Relaxed surfaces of Cu2CdSnTe2Se2 (Fmm2)

Miller indices refer to the conventional cell with roughly a = 8.6 Å, b = 8.7 Å, c = 12.0 Å. A slab's termination, or an adsorbate's site, needn't be the most stable one. Unless it was free, the lattice is the bulk crystal's, which may come from another functional.

A (001) slab (3 Cd, 6 Cu, 6 Se, 3 Sn and 6 Te atoms), relaxed in r2SCAN+rVV10 with the first 14 atoms held:
24
Lattice="6.0283 0 0 -0.0226 6.0283 0 0 0 32.1387" pbc="T T F"
Te 4.518 1.504 11.7
Te 1.487 4.524 11.7
Cu 3.014 0 13.11
Cu -0.011 3.014 13.11
Se 1.453 1.459 14.273
Se 4.552 4.57 14.273
Cd 3.003 3.014 15.794
Sn 0 0 15.872
Te 4.513 1.51 17.62
Te 1.493 4.518 17.62
Cu 3.014 0 19.029
Cu -0.011 3.014 19.029
Se 1.55 1.555 20.192
Se 4.456 4.473 20.192
Cu 3.014 0 8.332
Se 1.498 1.66 8.322
Se 4.508 4.368 8.322
Cd 0 0 9.839
Sn 3.003 3.014 9.945
Cd 0 0 21.751
Sn 3.003 3.014 21.788
Cu 3.014 0 23.583
Te 4.688 1.716 23.571
Te 1.317 4.313 23.571

A (001) slab (3 Cd, 6 Cu, 6 Se, 3 Sn and 6 Te atoms), relaxed in r2SCAN+rVV10 with the first 12 atoms held:
24
Lattice="6.0283 0 0 -0.0226 6.0283 0 0 0 30.7296" pbc="T T F"
Te 4.518 1.504 11.7
Te 1.487 4.524 11.7
Cu 3.014 0 13.11
Cu -0.011 3.014 13.11
Se 1.453 1.459 14.273
Se 4.552 4.57 14.273
Cd 3.003 3.014 15.794
Sn 0 0 15.872
Te 4.513 1.51 17.62
Te 1.493 4.518 17.62
Cu 3.014 0 19.029
Cu -0.011 3.014 19.029
Cu 3.014 0 7.566
Cu -0.011 3.014 7.566
Se 1.391 1.396 8.146
Se 4.614 4.632 8.146
Sn 3.003 3.014 9.831
Cd 0 0 9.967
Se 1.558 1.564 20.167
Se 4.447 4.464 20.167
Cd 0 0 21.747
Sn 3.003 3.014 21.81
Te 4.502 1.52 23.505
Te 1.503 4.508 23.505

A (010) slab (3 Cd, 6 Cu, 6 Se, 3 Sn and 6 Te atoms), relaxed in r2SCAN+rVV10 with the first 8 atoms held:
24
Lattice="7.2899 0 0 -2.3236 6.9097 0 0 0 25.0605" pbc="T T F"
Se 2.155 0.987 11.461
Cd 4.671 1.882 11.461
Se 4.718 4.553 11.461
Sn -0.072 5.291 11.461
Te 6.154 0.816 13.592
Cu 1.25 1.721 13.596
Te 1.348 4.271 13.6
Cu 3.733 5.176 13.596
Sn 4.773 1.809 6.833
Se 2.187 1.239 7.213
Se 4.489 4.442 7.213
Cd -0.564 5.645 7.658
Te 6.073 0.875 9.252
Cu 1.203 1.701 9.34
Te 1.327 4.286 9.271
Cu 3.737 5.227 9.34
Se 2.304 0.99 15.624
Se 4.762 4.41 15.624
Sn 4.783 1.802 15.819
Cd 0.056 5.199 16.002
Cu 0.946 2.041 17.237
Cu 3.334 5.363 17.237
Te 6.119 0.841 18.024
Te 1.307 4.3 18.262

A (011) slab (3 Cd, 6 Cu, 6 Se, 3 Sn and 6 Te atoms), relaxed in r2SCAN+rVV10 with the first 8 atoms held:
24
Lattice="7.2993 0 0 0 8.5093 0 0 0 22.358" pbc="T T F"
Se 3.254 2.196 10.653
Se 3.254 6.314 10.653
Te 7.216 0 10.883
Te 7.22 4.255 10.877
Cd 4.487 0 11.543
Sn 4.551 4.255 11.589
Cu 1.061 2.127 11.705
Cu 1.061 6.382 11.705
Te 2.516 4.255 7.168
Te 2.434 0 7.251
Se 5.752 2.061 7.287
Se 5.752 6.448 7.287
Cd 7.146 4.255 7.966
Sn 7.067 0 8.09
Cu 3.521 2.141 8.215
Cu 3.521 6.368 8.215
Se 0.792 1.936 14.109
Se 0.792 6.573 14.109
Te 4.413 0 14.408
Cu 5.803 2.049 14.442
Cd 1.849 4.255 14.383
Te 4.631 4.255 14.449
Cu 5.803 6.46 14.442
Sn 1.826 0 15.704

A (012) slab (5 Cd, 10 Cu, 10 Se, 5 Sn and 10 Te atoms), relaxed in r2SCAN+rVV10 with the first 16 atoms held:
40
Lattice="8.5093 0 0 -4.2546 10.3921 0 0 0 25.6477" pbc="T T F"
Cd 0 1.397 10.873
Sn 4.255 1.441 10.937
Te 0 4.189 11.16
Te 4.255 4.195 11.155
Se -2.196 7.412 12.055
Se 2.196 7.412 12.055
Cu 2.127 4.995 12.316
Cu 6.382 4.995 12.316
Cd 0 8.279 13.305
Sn 4.255 8.323 13.37
Te 0 0.685 13.588
Te 4.255 0.679 13.592
Se 2.059 3.902 14.488
Se 6.45 3.902 14.488
Cu 2.127 1.485 14.748
Cu 6.382 1.485 14.748
Se 2.047 4.018 7.228
Se 6.463 4.018 7.228
Te 4.255 7.875 8.291
Cu 2.07 2.128 8.441
Cu 6.44 2.128 8.441
Cd 4.255 5.114 8.421
Te 0 7.732 8.449
Sn 0 4.988 8.477
Cu -2.191 8.114 9.74
Cu 2.191 8.114 9.74
Se 2.207 0.31 9.762
Se 6.302 0.31 9.762
Sn 0 4.733 15.872
Cd 4.255 4.36 15.984
Te 4.255 7.323 15.98
Te 0 7.517 16.039
Cu -2.194 8.631 16.452
Cu 2.194 8.631 16.452
Se 2.28 0.483 16.929
Se 6.23 0.483 16.929
Cd 0 1.481 17.604
Te 0 4.05 18.518
Te 4.255 3.839 18.655
Sn 4.255 1.013 18.786
